Relaxed surfaces of NbO2 (I41/a)

Miller indices refer to the conventional cell with roughly a = 13.7 Å, c = 6.0 Å. A slab's termination, or an adsorbate's site, needn't be the most stable one. Unless it was free, the lattice is the bulk crystal's, which may come from another functional.

A (101) slab (32 Nb and 64 O atoms), relaxed in r2SCAN+rVV10:
96
Lattice="10.1336 0 0 0.8834 10.095 0 0 0 26.0736" pbc="T T F"
O 2.741 9.548 7.432
O 7.41 4.524 7.504
O 7.261 1.643 7.822
O 4.559 4.498 8.134
O 2.539 6.716 8.221
Nb 1.264 8.324 8.34
O 10.001 9.618 8.295
Nb 6.01 3.063 8.364
Nb 2.985 0.439 8.517
Nb 8.506 5.528 8.56
O 4.44 1.738 8.653
O 9.959 6.865 8.687
O 1.824 3.997 9.044
O 7.212 9.175 9.113
Nb 3.205 5.247 9.17
Nb 7.614 0.405 9.255
O 1.614 1.289 9.583
O 9.255 4.101 9.607
O 7.164 6.385 9.649
O 4.544 9.076 9.589
Nb 0.439 2.759 9.988
Nb 5.926 7.803 10.039
O 6.592 3.718 10.142
O 1.883 8.763 10.156
O 9.023 1.44 10.41
O 4.462 6.41 10.421
Nb 5.167 2.316 10.666
Nb 10.607 7.382 10.705
O 3.742 3.86 10.919
O 1.847 5.896 10.966
O 9.243 8.827 10.961
O 6.483 0.861 11.064
Nb 7.852 4.9 11.108
Nb 3.234 9.963 11.065
O 3.726 1.092 11.666
O 9.237 6.114 11.701
O 1.017 3.256 11.79
O 6.505 8.307 11.84
Nb 2.536 4.573 12.231
Nb 9.655 1.942 12.309
Nb 5.01 6.977 12.343
Nb 8.051 9.589 12.27
O 0.862 0.394 12.392
O 8.254 3.382 12.442
O 6.393 5.435 12.432
O 3.616 8.434 12.37
O 5.579 2.812 12.744
O 0.933 7.845 12.753
O 8.317 0.631 13.321
O 3.671 5.664 13.33
O 2.857 3.041 13.642
O 0.996 5.094 13.632
O 5.634 0.042 13.703
Nb 4.24 1.499 13.731
O 8.388 8.082 13.681
Nb 6.714 3.903 13.843
Nb 9.729 6.534 13.764
Nb 2.083 8.982 13.804
O 2.746 0.169 14.233
O 8.234 5.221 14.284
O 10.147 2.362 14.372
O 5.524 7.384 14.408
Nb 1.398 3.576 14.965
O 2.767 7.615 15.01
Nb 6.899 8.608 15.009
O 7.403 2.58 15.107
O 0.89 9.744 15.112
O 5.508 4.616 15.154
Nb 8.776 1.094 15.368
Nb 4.083 6.16 15.408
O 4.788 2.066 15.652
O 10.361 7.036 15.663
O 2.658 4.758 15.932
O 8.251 9.808 15.917
Nb 3.324 0.673 16.034
Nb 8.812 5.717 16.086
O 2.086 2.091 16.424
O 10.129 4.375 16.467
O 7.637 7.187 16.49
O 5.59 9.495 16.484
Nb 1.637 8.071 16.818
Nb 6.045 3.229 16.904
O 7.426 4.479 17.029
O 2.921 9.396 16.961
O 9.424 1.611 17.387
O 4.81 6.738 17.421
Nb 0.745 2.948 17.514
Nb 6.265 8.037 17.556
Nb 7.986 0.152 17.733
Nb 3.24 5.413 17.71
O 10.266 8.953 17.779
O 6.712 1.76 17.852
O 4.691 3.978 17.94
O 1.989 6.833 18.252
O 1.84 3.952 18.57
O 7.392 9.023 18.642
